Relaxed structures: amorphous Ge30Te37S33

A learned potential made each cell by melting and quenching, and DFT then relaxed it at 0 K.

A cell of the glass, with its volume free (30 Ge, 33 S and 37 Te atoms), relaxed in r2SCAN+rVV10:
100
Lattice="14.5469 0 0 0 14.5469 0 0 0 14.5469" pbc="T T T"
Te 2.127 11.561 0.037
Ge 3.595 1.028 0.489
S 6.11 10.965 0.512
Te 12.462 10.958 0.456
Te 9.185 8.695 0.557
Te 13.793 8.547 0.863
Te 10.017 4.944 1.178
S 4.895 6.04 1.219
Te 14.028 0.344 1.662
S 3.385 2.855 1.735
Ge 5.342 3.92 1.655
Te 3.266 9.112 1.696
Ge 12.005 2.923 1.798
Te 4.007 13.52 2.073
Te 6.594 0.064 2.348
Te 7.594 7.979 2.684
Ge 0.876 9.452 2.653
S 1.747 5.53 2.755
Ge 3.617 6.81 2.935
Te 9.184 11.981 3.359
S 6.552 3.702 3.512
S 12.874 5.42 3.546
Ge 10.666 5.934 3.52
S 0.758 11.533 3.552
Te 11.298 0.96 3.706
S 0.356 2.531 3.922
Te 11.227 10.27 3.991
Ge 9.684 8.163 4.156
S 0.441 8.365 4.543
Te 5.113 10.959 4.522
Ge 1.58 4.304 4.595
S 9.713 4.588 5.049
S 4.656 6.644 4.951
Ge 5.191 4.502 5.091
Ge 13.221 1.815 5.275
S 3.361 3.242 5.382
Te 5.229 0.442 5.518
Ge 1.009 10.346 5.462
Ge 13.125 5.245 5.76
Ge 8.669 12.848 5.805
S 0.734 5.558 6.221
S 8.696 7.857 6.163
Ge 6.249 12.679 6.196
Te 9.518 0.812 6.414
Te 3.42 10.014 6.43
Te 1.947 14.165 6.454
Te 13.696 14.177 6.63
Ge 9.936 6.092 6.696
S 12.023 6.944 6.677
S 12.601 3.342 6.798
S 6.476 4.211 6.89
Te 13.677 10.818 7.27
S 9.602 11.587 7.357
Ge 6.05 2.068 7.464
Ge 11.036 13.284 8.045
S 5.987 11.82 8.186
S 9.212 5.012 8.504
S 4.133 2.05 8.616
Te 7.969 0.993 8.792
Te 2.118 12.929 8.923
S 10.726 9.006 8.97
S 7.246 8.583 9.092
Te 0.175 9.082 9.16
Te 1.451 4.751 9.256
S 3.968 7.568 9.334
Ge 4.797 13.308 9.535
S 12.495 5.902 10.096
Ge 12.46 8.165 10.132
Ge 10.314 5.576 10.369
Ge 9.018 8.858 10.433
Ge 5.519 8.711 10.528
Ge 3.153 6.014 10.723
Te 12.913 12.583 10.686
Te 10.53 14.013 10.717
Ge 4.413 2.584 10.757
Te 13.278 1.957 10.965
Te 4.607 11.096 11.23
Ge 0.939 3.296 11.297
S 2.491 1.629 11.411
S 4.811 4.656 11.493
S 6.058 1.323 11.616
S 9.876 3.767 11.633
S 9.284 7.03 11.7
Te 8.708 10.985 11.893
Te 1.364 10.703 11.997
S 12.248 8.698 12.27
Ge 13.262 10.704 12.5
Te 1.755 7.116 12.645
Ge 11.782 3.235 12.665
Te 5.809 7.69 12.863
Te 1.18 4.543 13.63
Ge 7.278 9.692 13.673
Ge 5.786 1.419 13.843
Ge 4.712 12.361 13.842
Te 1.205 0.878 13.983
Te 12.352 14.004 14.249
Te 12.786 5.099 14.256
Te 10.519 1.606 14.362
S 6.667 3.365 14.506
S 7.161 14.317 14.526

A cell of the glass, with its volume free (30 Ge, 33 S and 37 Te atoms), relaxed in r2SCAN+rVV10:
100
Lattice="14.6231 0 0 0 14.6231 0 0 0 14.6231" pbc="T T T"
Te 9.478 5.186 0.069
Te 8.254 0.907 0.151
Te 2.994 6.269 0.242
Te 1.591 1.976 0.297
Te 9.749 9.304 0.271
Ge 13.066 4.591 0.932
Ge 5.645 9.511 0.891
Te 12.174 2.078 1.135
Ge 9.704 2.8 1.155
Te 10.154 11.86 1.312
Ge 3.401 12.789 1.415
Ge 2.291 4.09 1.756
Te 1.484 11 1.775
Te 11.081 5.941 2.184
Te 5.836 11.871 2.151
Ge 0.856 7.437 2.514
S 12.72 9.602 2.557
Te 6.381 7.741 2.737
Ge 4.072 6.533 2.81
S 3.097 14.449 2.906
Te 0.107 4.797 3.097
S 10.808 14.584 3.24
Te 4.269 3.986 3.459
Ge 10.975 10.645 3.458
Te 8.69 3.265 3.587
Te 6.75 1.205 3.837
S 2.623 7.729 3.981
S 9.479 9.052 3.964
Te 0.268 12.237 3.994
Ge 13.783 8.421 4.15
Ge 10.525 1.675 4.657
Te 4.63 11.207 4.76
Ge 2.778 13.224 4.794
S 8.138 12.177 4.862
S 12.142 3.165 4.954
Ge 9.956 13.377 4.964
S 12.381 7.042 5.325
S 11.555 11.817 5.282
Ge 6.404 13.637 5.294
S 8.969 6.192 5.642
Ge 10.358 7.965 5.688
Te 0.11 10.19 5.869
S 9.909 0.469 6.43
S 0.817 3.347 6.365
S 13.687 0.255 6.456
Ge 13.44 2.475 6.648
S 6.604 8.838 6.562
Te 3.109 0.461 6.695
S 5.726 5.376 6.806
Ge 7.392 6.826 7.077
Te 2.211 7.7 7.343
S 10.259 9.37 7.437
S 6.784 13.699 7.59
Te 3.765 11.053 7.818
Ge 4.649 13.577 8.086
Ge 1.058 4.761 8.226
Ge 4.095 6.036 8.271
S 0.728 12.628 8.415
Ge 5.79 9.511 8.548
S 12.459 3.044 8.561
Ge 13.927 14.367 8.612
S 3.23 4.071 8.812
Te 9.1 2.534 8.964
Te 6.364 2.807 8.955
S 8.318 6.583 9.098
S 12.789 10.289 9.244
S 11.819 13.86 9.171
Ge 9.265 8.583 9.288
Ge 14.441 3.133 9.691
Ge 1.138 7.897 9.753
Te 7.724 10.633 9.842
S 13.649 7.118 9.891
Ge 14.58 11.314 10.025
S 0.439 0.977 10.054
Te 4.971 7.616 10.192
S 4.266 14.22 10.224
S 1.613 9.942 10.595
Ge 6.022 0.915 10.7
S 10.533 8.073 11.067
Te 8.055 13.995 11.205
S 1.959 6.526 11.344
Ge 11.872 9.847 11.266
Ge 12.004 13.237 11.299
Te 9.817 3.392 11.446
Ge 14.399 6.027 11.712
S 10.517 11.607 11.703
S 13.955 3.823 11.823
S 14.094 12.578 11.833
Te 5.91 4.733 11.894
Te 4.309 11.672 12.437
Ge 9.593 1.014 12.536
Te 2.452 2.95 12.514
S 11.689 0.173 12.839
Te 5.168 2.197 12.971
Te 13.527 9.654 13.236
Te 7.424 9.745 13.592
Te 3.204 13.923 13.631
Te 13.252 6.958 13.859
Te 3.394 9.573 14.055
Te 5.805 5.765 14.437

A cell of the glass, with its volume free (30 Ge, 33 S and 37 Te atoms), relaxed in r2SCAN+rVV10:
100
Lattice="14.5889 0 0 0 14.5889 0 0 0 14.5889" pbc="T T T"
Te 4.965 13.39 0.049
S 12.656 1.261 0.152
S 14.424 10.503 0.343
Ge 2.599 6.972 0.45
Ge 0.287 1.493 0.458
Te 7.802 8.801 0.977
Ge 12.283 10.691 0.967
Ge 13.904 4.76 1.214
Te 3.879 4.644 1.318
Ge 3.465 0.605 1.433
Te 1.032 13.884 1.559
Te 3.55 9.229 1.686
Te 9.496 0.181 1.788
Te 0.297 7.029 1.808
S 0.716 3.139 1.9
Te 6.267 5.53 2.213
Te 7.986 12.425 2.231
S 11.949 4.678 2.291
Te 12.156 12.931 2.326
Te 7.134 1.703 2.386
Te 11.181 9.111 2.775
Te 1.462 10.205 3.236
Ge 10.302 11.512 3.464
Ge 6.462 14.184 3.745
Te 3.891 14.062 3.94
Te 4.52 2.558 4.391
Ge 12.532 4.25 4.432
Te 6.979 9.838 4.726
Te 11.947 1.708 4.861
Te 6.215 4.907 4.913
Te 9.092 3.021 5.01
Te 0.446 4.525 5.167
Te 0.422 13.394 5.36
S 11.221 5.702 5.481
Te 0.077 7.199 5.647
Te 2.786 10.512 5.602
S 10.179 12.191 5.567
S 6.995 14.016 5.904
Te 3.507 7.857 6.042
Te 14.443 1.354 6.186
S 10.109 8.707 6.438
Ge 8.829 10.572 6.365
S 13.294 10.36 6.483
Ge 7.946 1.316 6.597
Ge 5.71 8.913 6.919
Ge 4.553 2.486 7.008
Ge 9.803 4.783 7.111
Ge 14.082 12.235 7.502
S 3.504 0.624 7.613
Te 3.402 4.754 7.678
S 6.644 2.695 7.806
Ge 11.779 9.382 7.77
S 9.568 0.426 7.851
Te 7.243 7.148 8.121
S 11.354 3.436 8.202
Ge 14.395 6.915 8.238
S 12.451 13.607 8.189
Te 5.206 11.078 8.255
Te 7.924 11.181 8.743
S 12.394 7.61 8.945
S 14.231 4.89 9.131
S 1.622 7.889 9.122
S 10.763 10.539 9.406
Te 1.176 11.725 9.383
Ge 3.088 1.273 9.726
Ge 1.727 4.336 9.772
S 6.661 14.204 9.8
Ge 8.71 0.503 9.889
S 1.087 2.155 9.867
Ge 11.853 12.435 9.983
Te 5.413 6.55 10.083
Ge 10.624 3.421 10.271
S 4.627 2.662 10.559
S 8.557 2.59 10.664
S 10.406 5.535 10.939
S 3.536 14.068 11.005
S 12.297 2.306 11.249
Ge 13.925 11.969 11.226
Ge 5.439 0.691 11.331
Ge 1.39 7.703 11.349
Te 10.154 13.675 11.501
S 8.686 8.478 11.583
Ge 6.851 7.301 12.143
S 13.893 7.996 12.148
Te 2.495 5.497 12.164
Te 2.515 9.843 12.321
S 14.006 13.818 12.394
Ge 14.507 10.07 12.714
Ge 9.69 5.354 13.041
Ge 1.625 13.725 13.237
S 7.473 5.455 13.305
S 1.709 1.527 13.362
Ge 12.143 2.936 13.378
Te 10.901 10.864 13.389
S 13.545 4.641 13.588
Ge 9.546 8.67 13.64
Te 6.415 0.923 13.689
Te 5.651 8.946 13.805
S 10.043 3.38 14.014
S 10.848 6.928 14.148

A cell of the glass, with its volume free (30 Ge, 33 S and 37 Te atoms), relaxed in r2SCAN+rVV10:
100
Lattice="14.6941 0 0 0 14.6941 0 0 0 14.6941" pbc="T T T"
Ge 5.6 12.428 0.064
Ge 13.663 14.536 0.073
S 7.073 1.952 0.168
Ge 9.814 8.346 0.394
S 7.643 13.101 0.605
Te 3.308 3.187 0.944
S 10.761 10.269 0.995
S 11.315 6.837 1.077
Ge 9.973 5.057 1.19
S 7.761 8.158 1.291
Ge 1.816 12.408 1.377
S 11.208 3.256 1.588
Ge 7.211 0.313 1.656
Te 4.106 11.253 1.824
Te 5.631 4.355 1.874
Te 0.839 5.829 1.851
Te 2.902 7.702 1.873
S 2.025 14.544 2.128
S 13.076 14.083 2.19
S 0.408 10.899 2.269
S 5.508 0.307 3.088
S 8.872 0.749 3.076
S 8.698 5.075 3.055
Te 13.802 7.711 3.074
Ge 10.31 10.155 3.201
Ge 0.171 0.078 3.34
Ge 8.215 7.264 3.267
S 8.594 11.558 3.405
Ge 4.489 6.092 3.461
Ge 1.163 9.189 3.56
Ge 2.897 3.109 3.887
Te 0.14 2.56 4.219
S 10.016 8.184 4.214
S 12.205 10.805 4.191
Ge 7.177 0.674 4.543
Te 6.177 7.552 4.814
S 3.182 5.181 5.004
S 0.235 13.622 5.186
S 10.771 13.956 5.191
Ge 9.056 12.548 5.334
S 7.191 2.68 5.497
S 3.665 1.661 5.589
Te 1.724 9.712 5.967
S 7.223 13.626 5.995
Ge 11.662 10.653 6.357
Ge 0.765 0.849 6.457
Te 0.13 5.71 6.61
Ge 5.303 2.628 6.738
Te 10.205 5.584 6.891
S 9.49 10.963 6.858
S 12.27 8.636 7.05
Te 12.736 1.502 7.146
Ge 11.64 13.846 7.252
S 2.873 13.481 7.431
S 12.991 12.058 7.459
Ge 0.373 8.151 7.777
Te 5.181 4.813 8.07
Te 12.658 4.892 8.109
Te 6.007 0.913 8.587
S 4.432 10.346 8.556
Te 9.319 7.007 9.043
Ge 3.533 0.207 9.054
Ge 3.021 11.989 9.095
Ge 11.451 8.537 9.208
Te 9.934 13.766 9.255
S 2.264 1.948 9.388
Te 2.86 7.61 9.412
S 1.044 11.035 9.529
Te 10.143 1.83 9.647
Ge 12.784 1.361 9.832
Te 6.539 10.638 9.871
Ge 5.628 3.173 10.224
Te 11.366 10.953 10.209
Te 13.367 7.136 10.433
Te 14.059 13.952 10.459
S 7.796 3.735 10.721
S 3.574 13.411 10.74
Te 14.054 3.33 10.895
Te 2 5.483 10.941
Ge 1.788 9.459 10.969
Ge 1.203 1.188 11.411
Te 7.148 14.544 11.594
Te 9.152 10.882 11.919
Ge 8.812 2.016 12.038
Ge 5.338 9.701 12.012
S 3.26 10.486 12.349
Te 11.394 4.417 12.424
Te 14.396 8.859 12.371
Te 5.617 7.134 12.542
Te 9.236 8.114 12.555
Te 4.172 3.087 12.793
Ge 5.669 1.023 13.318
Te 3.046 6.653 13.274
Te 11.303 0.196 13.638
Te 8.788 5.004 13.589
S 6.523 10.674 13.665
Te 0.607 12.755 13.742
S 4.297 14.136 14.166
Ge 11.988 2.636 14.252
Te 14.546 2.31 14.658

A cell of the glass, with its volume free (30 Ge, 33 S and 37 Te atoms), relaxed in r2SCAN+rVV10:
100
Lattice="14.5896 0 0 0 14.5896 0 0 0 14.5896" pbc="T T T"
Te 13.042 9.576 0.057
Ge 3.445 2.476 0.217
Te 13.55 1.408 0.8
Te 3.547 14.571 1.147
Ge 8.798 5.964 1.273
Te 11.234 6.763 1.342
Ge 0.416 10.809 1.272
Ge 7.935 8.257 1.508
Te 5.344 8.189 1.774
S 10.16 2.613 1.921
Te 13.812 3.905 1.858
Te 3.709 4.266 2.166
Ge 11.543 0.931 2.494
S 6.88 0.904 2.633
S 6.449 11.951 2.591
Te 10.359 13.169 2.563
Te -0.001 13.076 2.656
Te 1.605 9.081 2.863
Te 9.466 9.598 3.168
Ge 8.424 2.395 3.261
Te 7.425 4.803 3.252
Ge 7.871 13.577 3.32
Te 13.9 7.932 3.722
Te 1.881 3.713 4.16
S 12.57 1.355 4.474
S 11.105 4.687 4.843
Ge 6.258 11.449 4.766
S 9.017 1.593 5.242
Te 0.524 11.81 5.21
Te 12.732 9.906 5.387
S 2.907 0.136 5.484
Ge 11.02 2.582 5.472
Te 10.293 8.392 5.534
S 7.548 13.133 5.508
S 6.849 9.442 5.559
S 4.157 11.362 5.568
Ge 9.192 5.719 5.706
Ge 3.233 2.324 5.881
S 5.444 2.736 5.906
S 5.302 6.316 6.501
Te 11.146 12.908 6.727
Te 1.668 7.828 6.949
Ge 5.153 9.899 7.013
S 13.916 5.044 7.064
Ge 13.715 12.808 7.25
S 7.993 3.941 7.428
Ge 5.733 4.343 7.454
Ge 2.064 0.181 7.576
S 11.411 2.36 7.67
S 14.42 0.247 7.798
Ge 4.113 7.764 7.793
S 2.421 2.373 7.969
Ge 5.207 13.27 7.975
Ge 12.165 4.364 8.244
S 10.602 6.019 8.203
Te 8.363 0.865 8.612
Ge 0.398 6.279 8.614
Te 14.318 10.735 8.72
S 5.766 11.083 8.772
S 2.955 13.244 8.853
Ge 10.203 13.71 9.011
Ge 8.785 5.091 9.192
S 5.037 3.939 9.472
S 7.509 6.769 9.716
S 13.392 7.522 9.716
S 1.631 5.338 10.144
Te 6.545 14.195 10.281
S 12.703 3.927 10.353
Te 4.425 7.87 10.401
S 11.851 14.507 10.357
S 8.988 3.559 10.819
Te 11.138 10.175 10.82
Te 8.99 12.067 10.853
Ge 5.87 5.566 10.95
Ge 12.672 6 11.179
Ge 1.818 7.468 11.238
Te 0.572 11.474 11.188
S 10.639 6.747 11.815
Te 4.204 12.578 11.935
Te 1.425 0.277 12.126
Ge 10.612 13.856 12.1
Te 7.082 9.236 12.355
Ge 9.82 4.797 12.499
Ge 12.878 11.133 12.511
S 13.902 5.951 13.04
Te 5.482 2.26 13.141
Te 1.326 2.759 13.264
S 11.35 3.446 13.403
Te 9.06 0.786 13.534
Te 5.014 10.526 13.63
S 11.944 12.899 13.59
Ge 5.217 14.311 13.616
Te 2.368 6.485 13.767
S 8.105 5.016 13.934
Te 5.048 6.338 14.198
Te 9.078 9.634 14.196
S 1.815 11.514 14.246
Te 7.545 13.169 14.179
Ge 12.494 4.994 14.539
Ge 1.168 13.715 14.575

A cell of the glass, with its volume free (30 Ge, 33 S and 37 Te atoms), relaxed in r2SCAN+rVV10:
100
Lattice="14.5549 0 0 0 14.5549 0 0 0 14.5549" pbc="T T T"
Te 6.707 0.062 0.233
S 13.149 3.864 0.177
Te 10.021 2.623 0.478
Te 0.354 0.007 0.629
Ge 3.608 8.981 0.621
Ge 12.879 9.482 0.65
S 7.839 8.008 0.742
Te 2.5 12.713 0.79
Ge 0.309 5.053 0.971
Te 5.274 11.11 1.216
Te 4.474 1.331 1.374
Ge 5.751 7.659 1.55
S 0.344 9.734 1.605
Te 5.26 5.016 1.836
Te 8.805 0.621 1.906
Te 9.574 4.861 1.984
Te 1.71 3.275 2.228
S 11.402 8.848 2.209
S 13.549 6.33 2.261
Te 12.136 12.91 2.32
Te 8.401 11.34 2.887
S 2.456 7.115 2.963
Ge 0.378 7.916 2.998
Ge 10.907 10.792 3.322
Te 12.289 1.942 3.643
Ge 3.235 13.067 3.569
S 5.614 8.43 3.697
S 2.569 10.843 3.946
Ge 2.343 5.11 4.052
Ge 7.552 9.301 4.279
S 9.103 7.717 4.364
Te 1.116 14.464 4.747
Ge 14.258 10.722 4.821
Te 4.669 4.856 5.027
S 14.463 8.413 5.086
Te 12.418 14.179 5.147
Te 0.275 4.03 5.17
Te 10.375 2.929 5.622
Te 11.625 5.91 5.851
Te 11.472 10.614 5.857
Te 6.333 1.499 6.03
Te 9.732 0.087 6.08
Ge 3.056 10.769 6.117
S 7.082 10.33 6.27
Ge 10.032 8.077 6.447
Ge 3.871 2.618 6.549
S 3.67 8.654 6.495
Te 4.625 12.84 6.586
S 6.578 6.862 7.237
Ge 1.01 13.662 7.232
Ge 5.698 8.915 7.34
Te 7.841 3.393 7.353
Te 0.772 11.014 7.411
Ge 0.356 4.741 7.632
S 2.057 6.13 8.088
Te 12.574 5.495 8.412
Te 13.323 14.441 8.365
S 4.683 3.533 8.571
Te 3.187 14.04 8.571
S 1.063 2.992 8.888
S 9.436 5.627 9.145
Ge 7.716 7.067 9.129
Te 9.888 0.048 9.192
S 7.353 12.186 9.215
Ge 2.786 4.371 9.251
S 8.749 9.021 9.433
Ge 8.12 1.953 9.548
S 5.148 9.37 9.483
Te 12.499 9.035 9.697
S 6.18 0.903 9.983
Ge 7.073 10.239 10.223
Te 11.083 11.253 10.605
S 6.643 6.275 10.915
Ge 6.957 13.576 10.938
Ge 13.765 14.458 10.983
S 1.267 7.938 11.081
Ge 8.593 5.177 11.187
S 1.382 0.261 11.395
S 3.172 4.91 11.402
S 8.572 2.987 11.52
S 14.015 4.939 11.493
Te 12.11 1.745 11.785
Ge 13.962 8.944 11.812
Ge 1.316 5.963 12.084
Ge 13.02 12.273 12.063
Te 9.243 14.031 12.102
S 0.272 10.976 12.223
Te 4.71 13.113 12.168
S 7.434 10.273 12.42
Ge 14.017 3.111 12.825
S 9.805 6.075 12.821
S 3.993 9.174 12.885
Ge 5.405 10.837 13.194
Ge 1.319 1.505 13.29
Te 3.827 2.335 13.468
S 12.874 7.978 13.54
Te 6.11 4.807 13.772
S 1.719 6.276 14.257
Te 11.589 11.62 14.294
Ge 8.327 5.941 14.545
